Relaxed surfaces of Ba4IrO6 (R-3c)

Miller indices refer to the conventional cell with roughly a = 10.3 Å, c = 12.7 Å. A slab's termination, or an adsorbate's site, needn't be the most stable one. Unless it was free, the lattice is the bulk crystal's, which may come from another functional.

A (11-20) slab with C added as an adsorbate (16 Ba, 1 C, 4 Ir and 24 O atoms, net moment 0.1 μB), relaxed in RPBE with the first 26 atoms held:
45
Lattice="7.4261 0 0 0.0696 10.4802 0 0 0 24.8575" pbc="T T F"
Ba 6.204 0.694 6.851
Ba 4.97 4.547 6.851
O 6.963 6.302 6.94
O 4.28 9.419 6.94
Ba 1.908 7.86 7.307
O 4.231 1.87 7.628
O 6.943 3.369 7.628
O 2.181 5.284 7.967
O 1.637 10.437 7.967
Ba 1.874 2.62 8.216
Ba 5.622 7.86 8.536
Ir 3.628 0.001 8.575
Ir 0.119 5.239 8.575
O 5.508 5.283 9.236
O 5.735 10.437 9.237
O 0.525 7.039 9.582
O 3.292 8.681 9.583
Ba 5.587 2.62 10.087
O 3.08 1.124 10.243
O 0.668 4.115 10.243
Ba 2.861 5.892 10.504
Ba 0.957 9.829 10.504
Ba 6.574 5.892 11.853
Ba 4.67 9.829 11.854
O 6.793 1.124 12.115
O 4.381 4.115 12.114
Ba 1.858 2.537 12.231
O 4.24 6.912 12.786
O 7.101 8.591 12.839
O 2.114 10.351 13.101
O 1.812 5.201 13.197
Ir 3.817 5.116 13.8
Ir 0.09 10.464 13.797
Ba 2.011 7.817 13.878
Ba 5.631 2.512 14.14
O 5.284 0.001 14.427
O 3.184 3.132 14.523
O 0.568 1.893 14.801
O 5.753 5.407 14.823
Ba 5.949 8.254 15.253
Ba 2.578 0.608 15.498
O 0.788 9.327 15.524
Ba 1.385 4.22 15.597
C 4.671 5.174 15.737
O 3.779 6.241 15.697

A (11-20) slab with C added as an adsorbate (16 Ba, 1 C, 4 Ir and 24 O atoms, net moment 0.1 μB), relaxed in RPBE with the first 26 atoms held:
45
Lattice="7.4261 0 0 0.0696 10.4802 0 0 0 24.8575" pbc="T T F"
Ba 6.204 0.694 6.851
Ba 4.97 4.547 6.851
O 6.963 6.302 6.94
O 4.28 9.419 6.94
Ba 1.908 7.86 7.307
O 4.231 1.87 7.628
O 6.943 3.369 7.628
O 2.181 5.284 7.967
O 1.637 10.437 7.967
Ba 1.874 2.62 8.216
Ba 5.622 7.86 8.536
Ir 3.628 0.001 8.575
Ir 0.119 5.239 8.575
O 5.508 5.283 9.236
O 5.735 10.437 9.237
O 0.525 7.039 9.582
O 3.292 8.681 9.583
Ba 5.587 2.62 10.087
O 3.08 1.124 10.243
O 0.668 4.115 10.243
Ba 2.861 5.892 10.504
Ba 0.957 9.829 10.504
Ba 6.574 5.892 11.853
Ba 4.67 9.829 11.854
O 6.793 1.124 12.115
O 4.381 4.115 12.114
Ba 1.958 2.809 12.293
O 4.155 7.108 12.695
O 6.974 8.885 12.87
O 1.718 5.382 13.083
Ir 7.255 0.239 13.797
Ir 3.745 5.322 13.771
Ba 1.889 8.042 13.859
O 3.453 10.045 14.086
Ba 5.554 2.873 14.193
O 5.873 5.387 14.427
O 0.61 2.101 14.512
O 3.208 3.468 14.818
Ba 5.241 7.786 15.018
Ba 1.214 4.738 15.516
O 3.067 6.482 15.455
C 6.617 0.079 15.599
Ba 2.595 1.05 15.743
O 0.283 9.767 15.888
O 5.695 0.493 16.333

A (11-20) slab (16 Ba, 4 Ir and 24 O atoms, net moment 0.1 μB), relaxed in RPBE with the first 26 atoms held:
44
Lattice="7.4261 0 0 0.0696 10.4802 0 0 0 24.8575" pbc="T T F"
Ba 6.204 0.694 6.851
Ba 4.97 4.547 6.851
O 6.963 6.302 6.94
O 4.28 9.419 6.94
Ba 1.908 7.86 7.307
O 4.231 1.87 7.628
O 6.943 3.369 7.628
O 2.181 5.284 7.967
O 1.637 10.437 7.967
Ba 1.874 2.62 8.216
Ba 5.622 7.86 8.536
Ir 3.628 0.001 8.575
Ir 0.119 5.239 8.575
O 5.508 5.283 9.236
O 5.735 10.437 9.237
O 0.525 7.039 9.582
O 3.292 8.681 9.583
Ba 5.587 2.62 10.087
O 3.08 1.124 10.243
O 0.668 4.115 10.243
Ba 2.861 5.892 10.504
Ba 0.957 9.829 10.504
Ba 6.574 5.892 11.853
Ba 4.67 9.829 11.854
O 6.793 1.124 12.115
O 4.381 4.115 12.114
Ba 1.872 2.617 12.271
O 4.24 7.036 12.774
O 7.007 8.679 12.775
O 1.796 5.284 13.119
O 2.023 10.439 13.123
Ir 7.341 0 13.783
Ir 3.832 5.238 13.781
Ba 1.91 7.862 13.822
Ba 5.582 2.615 14.142
O 5.893 5.281 14.392
O 5.35 10.433 14.39
O 0.514 1.874 14.734
O 3.226 3.374 14.727
Ba 5.628 7.866 15.052
O 3.249 6.293 15.413
O 0.568 9.412 15.421
Ba 2.48 0.692 15.513
Ba 1.244 4.543 15.501

A (11-20) slab with O added as an adsorbate (16 Ba, 4 Ir and 25 O atoms, net moment 0.2 μB), relaxed in RPBE with the first 26 atoms held:
45
Lattice="7.4261 0 0 0.0696 10.4802 0 0 0 24.8575" pbc="T T F"
Ba 6.204 0.694 6.851
Ba 4.97 4.547 6.851
O 6.963 6.302 6.94
O 4.28 9.419 6.94
Ba 1.908 7.86 7.307
O 4.231 1.87 7.628
O 6.943 3.369 7.628
O 2.181 5.284 7.967
O 1.637 10.437 7.967
Ba 1.874 2.62 8.216
Ba 5.622 7.86 8.536
Ir 3.628 0.001 8.575
Ir 0.119 5.239 8.575
O 5.508 5.283 9.236
O 5.735 10.437 9.237
O 0.525 7.039 9.582
O 3.292 8.681 9.583
Ba 5.587 2.62 10.087
O 3.08 1.124 10.243
O 0.668 4.115 10.243
Ba 2.861 5.892 10.504
Ba 0.957 9.829 10.504
Ba 6.574 5.892 11.853
Ba 4.67 9.829 11.854
O 6.793 1.124 12.115
O 4.381 4.115 12.114
Ba 1.865 2.687 12.291
O 4.211 6.939 12.733
O 7.067 8.773 12.814
O 1.947 0.011 13.123
O 1.858 5.311 13.114
Ir 3.84 5.202 13.75
Ir 7.365 0.08 13.772
Ba 5.635 2.642 14.144
Ba 1.9 7.851 14.147
O 5.817 5.209 14.253
O 5.337 0.023 14.354
O 0.564 1.939 14.61
O 3.267 3.377 14.672
Ba 5.775 7.752 15.291
O 3.458 6.11 15.386
O 0.564 9.807 15.422
Ba 2.615 0.897 15.455
Ba 1.161 4.657 15.758
O 0.437 6.853 15.917

A (11-20) slab with O added as an adsorbate (16 Ba, 4 Ir and 25 O atoms), relaxed in RPBE with the first 26 atoms held:
45
Lattice="7.4261 0 0 0.0696 10.4802 0 0 0 24.8575" pbc="T T F"
Ba 6.204 0.694 6.851
Ba 4.97 4.547 6.851
O 6.963 6.302 6.94
O 4.28 9.419 6.94
Ba 1.908 7.86 7.307
O 4.231 1.87 7.628
O 6.943 3.369 7.628
O 2.181 5.284 7.967
O 1.637 10.437 7.967
Ba 1.874 2.62 8.216
Ba 5.622 7.86 8.536
Ir 3.628 0.001 8.575
Ir 0.119 5.239 8.575
O 5.508 5.283 9.236
O 5.735 10.437 9.237
O 0.525 7.039 9.582
O 3.292 8.681 9.583
Ba 5.587 2.62 10.087
O 3.08 1.124 10.243
O 0.668 4.115 10.243
Ba 2.861 5.892 10.504
Ba 0.957 9.829 10.504
Ba 6.574 5.892 11.853
Ba 4.67 9.829 11.854
O 6.793 1.124 12.115
O 4.381 4.115 12.114
Ba 1.877 2.619 12.465
O 4.243 7.078 12.734
O 7 8.642 12.734
O 1.911 5.377 13.028
O 1.908 10.341 13.026
Ir 3.817 5.287 13.741
Ir 7.428 10.434 13.741
Ba 1.908 7.86 13.896
Ba 5.589 2.621 14.312
O 5.755 5.283 14.333
O 5.49 10.439 14.333
O 0.506 1.669 14.646
O 3.245 3.572 14.647
Ba 5.622 7.861 15.079
O 3.392 6.373 15.395
O 0.428 9.349 15.394
Ba 2.11 0.713 16.357
Ba 1.643 4.53 16.358
O 1.878 2.621 17.554

A (11-20) slab with CO added as an adsorbate (16 Ba, 1 C, 4 Ir and 25 O atoms, net moment 0.1 μB), relaxed in RPBE with the first 26 atoms held:
46
Lattice="7.4261 0 0 0.0696 10.4802 0 0 0 24.8575" pbc="T T F"
Ba 6.204 0.694 6.851
Ba 4.97 4.547 6.851
O 6.963 6.302 6.94
O 4.28 9.419 6.94
Ba 1.908 7.86 7.307
O 4.231 1.87 7.628
O 6.943 3.369 7.628
O 2.181 5.284 7.967
O 1.637 10.437 7.967
Ba 1.874 2.62 8.216
Ba 5.622 7.86 8.536
Ir 3.628 0.001 8.575
Ir 0.119 5.239 8.575
O 5.508 5.283 9.236
O 5.735 10.437 9.237
O 0.525 7.039 9.582
O 3.292 8.681 9.583
Ba 5.587 2.62 10.087
O 3.08 1.124 10.243
O 0.668 4.115 10.243
Ba 2.861 5.892 10.504
Ba 0.957 9.829 10.504
Ba 6.574 5.892 11.853
Ba 4.67 9.829 11.854
O 6.793 1.124 12.115
O 4.381 4.115 12.114
Ba 1.895 2.555 12.285
O 4.268 6.982 12.745
O 6.987 8.735 12.955
O 2.113 10.445 12.994
O 1.82 5.342 13.113
Ir 3.829 5.245 13.754
Ir 7.358 0.062 13.894
Ba 2.006 7.992 13.851
Ba 5.631 2.761 14.088
O 5.987 5.244 14.378
O 0.579 1.926 14.638
O 4.636 9.866 14.57
O 3.251 3.425 14.691
C 5.642 0.083 14.972
Ba 5.648 7.54 15.224
O 3.302 6.296 15.424
Ba 1.289 4.591 15.484
O 0.767 9.523 15.483
Ba 2.503 0.79 15.699
O 5.517 0.726 16.071

A (11-20) slab with H2O added as an adsorbate (16 Ba, 2 H, 4 Ir and 25 O atoms), relaxed in r2SCAN with the first 15 atoms held:
47
Lattice="7.306 0 0 0.0117 10.3044 0 0 0 24.6128" pbc="T T F"
Ba 6.212 5.836 6.848
O 6.79 1.029 6.888
O 4.158 4.128 6.887
Ba 4.751 9.62 6.851
Ba 1.817 2.573 7.205
O 4.169 6.962 7.611
O 6.796 8.494 7.609
O 2.163 0.036 7.858
O 1.486 5.116 7.857
Ba 1.829 7.726 8.17
Ba 5.47 2.576 8.46
Ir 3.573 5.157 8.5
Ir 0.084 10.3 8.499
O 5.361 0.053 9.193
O 5.595 5.096 9.191
O 0.484 1.749 9.458
O 3.164 3.417 9.481
Ba 5.479 7.734 10.001
O 0.653 9.191 10.131
O 3.005 6.258 10.151
Ba 2.821 0.655 10.379
Ba 0.822 4.513 10.397
Ba 6.504 0.67 11.731
Ba 4.5 4.494 11.72
O 4.259 9.199 11.917
O 6.659 6.257 12.015
Ba 1.815 7.76 12.1
O 4.139 1.75 12.627
O 6.825 3.346 12.619
O 1.696 0.065 12.928
O 1.849 5.148 12.997
Ir 3.719 10.298 13.569
Ba 1.838 2.564 13.668
Ir 7.197 5.106 13.657
Ba 5.472 7.818 13.853
O 5.777 0.039 14.208
O 5.203 5.106 14.256
O 3.126 8.465 14.407
O 0.415 6.885 14.716
Ba 5.505 2.499 14.91
O 3.198 1.008 15.224
O 0.496 4.089 15.246
Ba 2.71 5.838 15.406
Ba 1.293 9.61 15.566
H 0.303 6.769 15.681
O 1.527 7.46 17.091
H 1.417 7.341 18.036

A (11-20) slab with H2O added as an adsorbate (16 Ba, 2 H, 4 Ir and 25 O atoms), relaxed in r2SCAN with the first 15 atoms held:
47
Lattice="7.306 0 0 0.0117 10.3044 0 0 0 24.6128" pbc="T T F"
Ba 6.212 5.836 6.848
O 6.79 1.029 6.888
O 4.158 4.128 6.887
Ba 4.751 9.62 6.851
Ba 1.817 2.573 7.205
O 4.169 6.962 7.611
O 6.796 8.494 7.609
O 2.163 0.036 7.858
O 1.486 5.116 7.857
Ba 1.829 7.726 8.17
Ba 5.47 2.576 8.46
Ir 3.573 5.157 8.5
Ir 0.084 10.3 8.499
O 5.361 0.053 9.193
O 5.595 5.096 9.191
O 0.48 1.745 9.471
O 3.161 3.409 9.472
Ba 5.474 7.728 10.01
O 3.006 6.263 10.136
O 0.65 9.197 10.133
Ba 2.814 0.65 10.392
Ba 0.832 4.51 10.383
Ba 6.476 0.653 11.733
Ba 4.482 4.503 11.733
O 6.651 6.263 11.971
O 4.264 9.205 11.968
Ba 1.812 7.736 12.097
O 6.834 3.409 12.636
O 4.158 1.753 12.654
O 1.699 0.067 12.937
O 1.937 5.108 12.926
Ir 7.228 5.163 13.605
Ir 3.736 10.294 13.609
Ba 1.848 2.567 13.665
Ba 5.444 7.714 13.915
O 5.772 0.015 14.247
O 5.131 5.108 14.251
O 0.49 6.973 14.5
O 3.126 8.526 14.496
Ba 5.528 2.609 14.92
O 0.52 4.142 15.215
O 3.214 1.073 15.254
Ba 2.539 5.846 15.284
Ba 0.998 9.548 15.299
H 3.005 0.522 16.496
O 2.537 0.094 17.384
H 3.246 10.11 17.974

A (11-20) slab with H2O added as an adsorbate (16 Ba, 2 H, 4 Ir and 25 O atoms), relaxed in r2SCAN with the first 15 atoms held:
47
Lattice="7.306 0 0 0.0117 10.3044 0 0 0 24.6128" pbc="T T F"
Ba 6.212 5.836 6.848
O 6.79 1.029 6.888
O 4.158 4.128 6.887
Ba 4.751 9.62 6.851
Ba 1.817 2.573 7.205
O 4.169 6.962 7.611
O 6.796 8.494 7.609
O 2.163 0.036 7.858
O 1.486 5.116 7.857
Ba 1.829 7.726 8.17
Ba 5.47 2.576 8.46
Ir 3.573 5.157 8.5
Ir 0.084 10.3 8.499
O 5.361 0.053 9.193
O 5.595 5.096 9.191
O 0.479 1.756 9.462
O 3.177 3.414 9.482
Ba 5.476 7.721 9.998
O 3.011 6.248 10.149
O 0.64 9.198 10.134
Ba 2.806 0.675 10.386
Ba 0.854 4.499 10.409
Ba 6.479 0.692 11.713
Ba 4.522 4.477 11.767
O 4.246 9.204 11.901
O 6.668 6.196 11.972
Ba 1.815 7.763 12.076
O 4.087 1.768 12.627
O 6.882 3.426 12.741
O 1.664 0.101 12.913
O 1.945 5.121 13.005
Ir 3.706 10.289 13.556
Ir 7.263 5.219 13.694
Ba 1.8 2.589 13.814
Ba 5.524 7.797 13.804
O 5.765 0.014 14.158
O 5.312 5.191 14.329
O 3.16 8.486 14.438
O 0.518 6.994 14.501
Ba 5.384 2.385 15.008
O 3.185 0.949 15.22
Ba 2.747 6.067 15.257
Ba 1.018 9.697 15.302
O 0.743 4.458 15.53
H 0.392 3.636 15.92
O 0.277 1.827 16.239
H 0.999 1.952 16.861

A (11-20) slab (16 Ba, 4 Ir and 24 O atoms), relaxed in r2SCAN with the first 15 atoms held:
44
Lattice="7.306 0 0 0.0117 10.3044 0 0 0 24.6128" pbc="T T F"
Ba 6.212 5.836 6.848
O 6.79 1.029 6.888
O 4.158 4.128 6.887
Ba 4.751 9.62 6.851
Ba 1.817 2.573 7.205
O 4.169 6.962 7.611
O 6.796 8.494 7.609
O 2.163 0.036 7.858
O 1.486 5.116 7.857
Ba 1.829 7.726 8.17
Ba 5.47 2.576 8.46
Ir 3.573 5.157 8.5
Ir 0.084 10.3 8.499
O 5.361 0.053 9.193
O 5.595 5.096 9.191
O 0.483 1.747 9.463
O 3.164 3.412 9.478
Ba 5.485 7.74 10.022
O 3.008 6.258 10.144
O 0.655 9.198 10.133
Ba 2.818 0.648 10.383
Ba 0.824 4.51 10.392
Ba 6.477 0.669 11.736
Ba 4.513 4.503 11.707
O 6.678 6.272 11.977
O 4.301 9.208 11.984
Ba 1.825 7.757 12.109
O 4.141 1.76 12.63
O 6.825 3.357 12.63
O 1.714 0.085 12.926
O 1.888 5.158 12.964
Ir 3.729 0.016 13.619
Ir 7.225 5.179 13.629
Ba 1.837 2.613 13.653
Ba 5.494 7.758 13.94
O 5.23 5.132 14.213
O 5.817 0.048 14.265
O 3.153 8.519 14.522
O 0.521 7.038 14.571
Ba 5.498 2.569 14.891
O 3.154 1.06 15.225
O 0.525 4.151 15.237
Ba 2.515 5.913 15.317
Ba 1.099 9.655 15.272

A (11-20) slab with NH3 added as an adsorbate (16 Ba, 3 H, 4 Ir, 1 N and 24 O atoms), relaxed in r2SCAN with the first 15 atoms held:
48
Lattice="7.306 0 0 0.0117 10.3044 0 0 0 24.6128" pbc="T T F"
Ba 6.212 5.836 6.848
O 6.79 1.029 6.888
O 4.158 4.128 6.887
Ba 4.751 9.62 6.851
Ba 1.817 2.573 7.205
O 4.169 6.962 7.611
O 6.796 8.494 7.609
O 2.163 0.036 7.858
O 1.486 5.116 7.857
Ba 1.829 7.726 8.17
Ba 5.47 2.576 8.46
Ir 3.573 5.157 8.5
Ir 0.084 10.3 8.499
O 5.361 0.053 9.193
O 5.595 5.096 9.191
O 0.48 1.744 9.474
O 3.161 3.409 9.472
Ba 5.49 7.733 10.013
O 3.01 6.266 10.134
O 0.653 9.198 10.134
Ba 2.81 0.642 10.386
Ba 0.832 4.513 10.385
Ba 6.461 0.662 11.742
Ba 4.487 4.513 11.725
O 6.69 6.276 11.974
O 4.314 9.221 11.984
Ba 1.845 7.723 12.096
O 6.809 3.423 12.641
O 4.129 1.761 12.665
O 1.706 0.039 12.932
O 1.963 5.09 12.922
Ir 3.727 0.002 13.626
Ba 1.804 2.574 13.632
Ir 7.244 5.173 13.612
Ba 5.513 7.755 13.925
O 5.168 5.157 14.233
O 5.802 0.067 14.276
O 0.538 6.958 14.507
O 3.169 8.502 14.504
Ba 5.45 2.639 14.942
O 0.504 4.118 15.234
O 3.113 1.007 15.257
Ba 2.652 5.836 15.254
Ba 1.09 9.587 15.263
H 2.926 2.326 16.57
H 1.792 3.488 16.722
N 2.768 3.272 16.956
H 2.852 3.219 17.964

A (11-20) slab with NH3 added as an adsorbate (16 Ba, 3 H, 4 Ir, 1 N and 24 O atoms), relaxed in r2SCAN with the first 15 atoms held:
48
Lattice="7.306 0 0 0.0117 10.3044 0 0 0 24.6128" pbc="T T F"
Ba 6.212 5.836 6.848
O 6.79 1.029 6.888
O 4.158 4.128 6.887
Ba 4.751 9.62 6.851
Ba 1.817 2.573 7.205
O 4.169 6.962 7.611
O 6.796 8.494 7.609
O 2.163 0.036 7.858
O 1.486 5.116 7.857
Ba 1.829 7.726 8.17
Ba 5.47 2.576 8.46
Ir 3.573 5.157 8.5
Ir 0.084 10.3 8.499
O 5.361 0.053 9.193
O 5.595 5.096 9.191
O 0.481 1.745 9.471
O 3.163 3.41 9.475
Ba 5.476 7.725 10.013
O 3.008 6.262 10.136
O 0.651 9.195 10.133
Ba 2.815 0.645 10.383
Ba 0.835 4.516 10.386
Ba 6.469 0.646 11.725
Ba 4.495 4.502 11.744
O 6.657 6.251 11.98
O 4.279 9.194 11.972
Ba 1.826 7.745 12.097
O 4.146 1.743 12.636
O 6.829 3.41 12.667
O 1.694 0.074 12.928
O 1.952 5.123 12.925
Ba 1.845 2.59 13.635
Ir 7.237 5.17 13.623
Ir 3.733 10.3 13.612
Ba 5.472 7.722 13.922
O 5.798 0.012 14.234
O 5.162 5.106 14.276
O 0.51 6.972 14.498
O 3.143 8.516 14.511
Ba 5.512 2.528 14.942
O 3.172 1.053 15.234
O 0.549 4.175 15.253
Ba 2.591 5.882 15.254
Ba 1.032 9.638 15.268
H 0.769 2.875 16.522
H 1.902 1.697 16.659
N 0.933 1.93 16.914
H 0.877 1.993 17.924

A (11-20) slab with NH3 added as an adsorbate (16 Ba, 3 H, 4 Ir, 1 N and 24 O atoms), relaxed in r2SCAN with the first 15 atoms held:
48
Lattice="7.306 0 0 0.0117 10.3044 0 0 0 24.6128" pbc="T T F"
Ba 6.212 5.836 6.848
O 6.79 1.029 6.888
O 4.158 4.128 6.887
Ba 4.751 9.62 6.851
Ba 1.817 2.573 7.205
O 4.169 6.962 7.611
O 6.796 8.494 7.609
O 2.163 0.036 7.858
O 1.486 5.116 7.857
Ba 1.829 7.726 8.17
Ba 5.47 2.576 8.46
Ir 3.573 5.157 8.5
Ir 0.084 10.3 8.499
O 5.361 0.053 9.193
O 5.595 5.096 9.191
O 0.465 1.739 9.482
O 3.162 3.398 9.462
Ba 5.487 7.734 9.999
O 3.017 6.26 10.137
O 0.647 9.208 10.147
Ba 2.79 0.651 10.409
Ba 0.837 4.476 10.386
Ba 4.471 4.464 11.71
Ba 6.431 0.672 11.763
O 6.713 6.248 11.906
O 4.295 9.258 11.973
Ba 1.839 7.693 12.08
O 6.868 3.376 12.629
O 4.07 1.732 12.738
O 1.98 5.051 12.917
O 1.698 0.04 13.001
Ir 7.256 5.162 13.56
Ir 3.696 10.242 13.693
Ba 1.849 2.565 13.815
Ba 5.434 7.658 13.809
O 5.181 5.132 14.16
O 5.648 10.267 14.325
O 0.489 6.967 14.442
O 3.132 8.468 14.5
Ba 5.549 2.75 14.983
O 0.462 4.19 15.219
Ba 2.633 5.776 15.311
Ba 0.907 9.399 15.262
O 2.885 0.711 15.512
H 3.225 1.515 15.98
N 3.326 3.293 16.524
H 2.371 3.217 16.877
H 3.878 3.341 17.383

A (11-20) slab (16 Ba, 4 Ir and 24 O atoms), relaxed in r2SCAN with the first 15 atoms held:
44
Lattice="7.306 0 0 0.0117 10.3044 0 0 0 24.6128" pbc="T T F"
Ba 6.212 5.836 6.848
O 6.79 1.029 6.888
O 4.158 4.128 6.887
Ba 4.751 9.62 6.851
Ba 1.817 2.573 7.205
O 4.169 6.962 7.611
O 6.796 8.494 7.609
O 2.163 0.036 7.858
O 1.486 5.116 7.857
Ba 1.829 7.726 8.17
Ba 5.47 2.576 8.46
Ir 3.573 5.157 8.5
Ir 0.084 10.3 8.499
O 5.361 0.053 9.193
O 5.595 5.096 9.191
O 0.481 1.744 9.472
O 3.161 3.409 9.472
Ba 5.482 7.728 10.018
O 3.005 6.262 10.135
O 0.653 9.195 10.134
Ba 2.814 0.64 10.384
Ba 0.829 4.51 10.383
Ba 6.467 0.641 11.733
Ba 4.483 4.511 11.733
O 6.657 6.262 11.98
O 4.305 9.195 11.981
Ba 1.828 7.728 12.097
O 4.135 1.743 12.644
O 6.814 3.409 12.643
O 1.705 0.052 12.925
O 1.938 5.1 12.925
Ir 7.224 5.158 13.616
Ir 3.736 10.299 13.616
Ba 1.821 2.576 13.651
Ba 5.48 7.728 13.943
O 5.813 0.036 14.26
O 5.136 5.116 14.26
O 0.513 6.962 14.507
O 3.141 8.494 14.507
Ba 5.474 2.576 14.911
O 3.136 1.026 15.227
O 0.505 4.125 15.228
Ba 2.559 5.837 15.265
Ba 1.095 9.619 15.266

A (11-20) slab with N added as an adsorbate (16 Ba, 4 Ir, 1 N and 24 O atoms, net moment 0.9 μB), relaxed in RPBE with the first 26 atoms held:
45
Lattice="7.4261 0 0 0.0696 10.4802 0 0 0 24.8575" pbc="T T F"
Ba 6.204 0.694 6.851
Ba 4.97 4.547 6.851
O 6.963 6.302 6.94
O 4.28 9.419 6.94
Ba 1.908 7.86 7.307
O 4.231 1.87 7.628
O 6.943 3.369 7.628
O 2.181 5.284 7.967
O 1.637 10.437 7.967
Ba 1.874 2.62 8.216
Ba 5.622 7.86 8.536
Ir 3.628 0.001 8.575
Ir 0.119 5.239 8.575
O 5.508 5.283 9.236
O 5.735 10.437 9.237
O 0.525 7.039 9.582
O 3.292 8.681 9.583
Ba 5.587 2.62 10.087
O 3.08 1.124 10.243
O 0.668 4.115 10.243
Ba 2.861 5.892 10.504
Ba 0.957 9.829 10.504
Ba 6.574 5.892 11.853
Ba 4.67 9.829 11.854
O 6.793 1.124 12.115
O 4.381 4.115 12.114
Ba 1.844 2.668 12.299
O 6.937 8.688 12.769
O 4.24 6.995 12.934
O 1.807 5.298 13.013
O 1.987 10.394 13.113
Ba 1.841 7.777 13.831
Ir 7.389 10.463 13.775
Ir 3.792 5.202 13.901
Ba 5.572 2.541 14.09
O 6.585 5.248 14.443
O 5.262 10.468 14.406
O 3.153 3.299 14.645
O 0.473 1.781 14.732
N 5.332 5.291 14.976
Ba 5.606 8.062 15.138
O 0.491 9.391 15.428
Ba 2.457 0.614 15.484
O 2.981 6.326 15.558
Ba 1.388 4.516 15.776

A (11-20) slab with CO added as an adsorbate (16 Ba, 1 C, 4 Ir and 25 O atoms), relaxed in r2SCAN with the first 22 atoms held:
46
Lattice="7.306 0 0 0.0117 10.3044 0 0 0 24.6128" pbc="T T F"
Ba 6.221 5.839 6.848
Ba 4.756 9.619 6.847
O 6.798 1.025 6.883
O 4.166 4.126 6.884
Ba 1.829 2.576 7.202
O 4.175 6.963 7.611
O 6.801 8.493 7.61
O 2.167 0.037 7.853
O 1.491 5.117 7.853
Ba 1.835 7.729 8.172
Ba 5.482 2.576 8.46
Ir 3.579 5.157 8.496
Ir 0.091 10.299 8.495
O 5.367 0.052 9.187
O 5.598 5.099 9.187
O 0.491 1.744 9.469
O 3.168 3.408 9.469
Ba 5.489 7.728 10.017
O 3.011 6.259 10.134
O 0.659 9.197 10.134
Ba 2.821 0.642 10.383
Ba 0.837 4.51 10.383
Ba 6.48 0.695 11.694
Ba 4.434 4.473 11.711
O 6.717 6.265 11.917
Ba 1.842 7.773 12.114
O 4.399 9.261 12.066
O 6.777 3.45 12.602
O 4.146 1.761 12.823
O 1.702 0.01 12.853
O 1.935 5.018 12.923
Ir 7.245 5.161 13.559
Ba 1.683 2.438 13.712
Ir 3.77 10.276 13.756
Ba 5.517 7.637 13.881
O 5.119 5.193 14.189
O 6.531 0.653 14.383
O 0.559 6.952 14.448
O 3.176 8.43 14.481
C 5.48 10.272 14.799
Ba 5.401 2.897 15.035
O 0.445 4.164 15.221
Ba 2.539 5.812 15.248
O 2.989 0.957 15.313
Ba 1.2 9.491 15.499
O 5.618 9.638 15.885

A (11-20) slab (16 Ba, 4 Ir and 24 O atoms), relaxed in r2SCAN with the first 22 atoms held:
44
Lattice="7.306 0 0 0.0117 10.3044 0 0 0 24.6128" pbc="T T F"
Ba 6.221 5.839 6.848
Ba 4.756 9.619 6.847
O 6.798 1.025 6.883
O 4.166 4.126 6.884
Ba 1.829 2.576 7.202
O 4.175 6.963 7.611
O 6.801 8.493 7.61
O 2.167 0.037 7.853
O 1.491 5.117 7.853
Ba 1.835 7.729 8.172
Ba 5.482 2.576 8.46
Ir 3.579 5.157 8.496
Ir 0.091 10.299 8.495
O 5.367 0.052 9.187
O 5.598 5.099 9.187
O 0.491 1.744 9.469
O 3.168 3.408 9.469
Ba 5.489 7.728 10.017
O 3.011 6.259 10.134
O 0.659 9.197 10.134
Ba 2.821 0.642 10.383
Ba 0.837 4.51 10.383
Ba 6.475 0.643 11.731
Ba 4.491 4.51 11.731
O 6.667 6.259 11.977
O 4.316 9.199 11.98
Ba 1.838 7.728 12.096
O 4.144 1.745 12.644
O 6.822 3.409 12.644
O 1.718 0.052 12.924
O 1.949 5.095 12.925
Ir 7.235 5.157 13.615
Ir 3.748 10.3 13.617
Ba 1.828 2.574 13.657
Ba 5.494 7.728 13.942
O 5.824 0.037 14.258
O 5.148 5.115 14.26
O 0.529 6.964 14.499
O 3.155 8.49 14.504
Ba 5.48 2.576 14.912
O 3.149 1.026 15.229
O 0.514 4.13 15.23
Ba 2.572 5.839 15.265
Ba 1.109 9.617 15.263

A (11-20) slab (16 Ba, 4 Ir and 24 O atoms), relaxed in HSE06+D4 with the first 22 atoms held:
44
Lattice="7.306 0 0 0.0117 10.3044 0 0 0 24.6128" pbc="T T F"
Ba 6.221 5.839 6.848
Ba 4.756 9.619 6.847
O 6.798 1.025 6.883
O 4.166 4.126 6.884
Ba 1.829 2.576 7.202
O 4.175 6.963 7.611
O 6.801 8.493 7.61
O 2.167 0.037 7.853
O 1.491 5.117 7.853
Ba 1.835 7.729 8.172
Ba 5.482 2.576 8.46
Ir 3.579 5.157 8.496
Ir 0.091 10.299 8.495
O 5.367 0.052 9.187
O 5.598 5.099 9.187
O 0.491 1.744 9.469
O 3.168 3.408 9.469
Ba 5.489 7.728 10.017
O 3.011 6.259 10.134
O 0.659 9.197 10.134
Ba 2.821 0.642 10.383
Ba 0.837 4.51 10.383
Ba 6.464 0.628 11.684
Ba 4.501 4.525 11.684
O 6.666 6.265 11.942
O 4.31 9.191 11.942
Ba 1.836 7.728 12.058
O 4.141 1.727 12.59
O 6.823 3.424 12.59
O 1.731 0.058 12.88
O 1.928 5.094 12.88
Ba 1.829 2.576 13.584
Ir 7.229 5.159 13.56
Ir 3.747 10.298 13.56
Ba 5.488 7.729 13.896
O 5.803 0.032 14.19
O 5.16 5.122 14.19
O 0.513 6.957 14.44
O 3.157 8.499 14.441
Ba 5.482 2.576 14.811
O 3.145 1.03 15.147
O 0.514 4.121 15.146
Ba 2.542 5.834 15.188
Ba 1.129 9.623 15.188
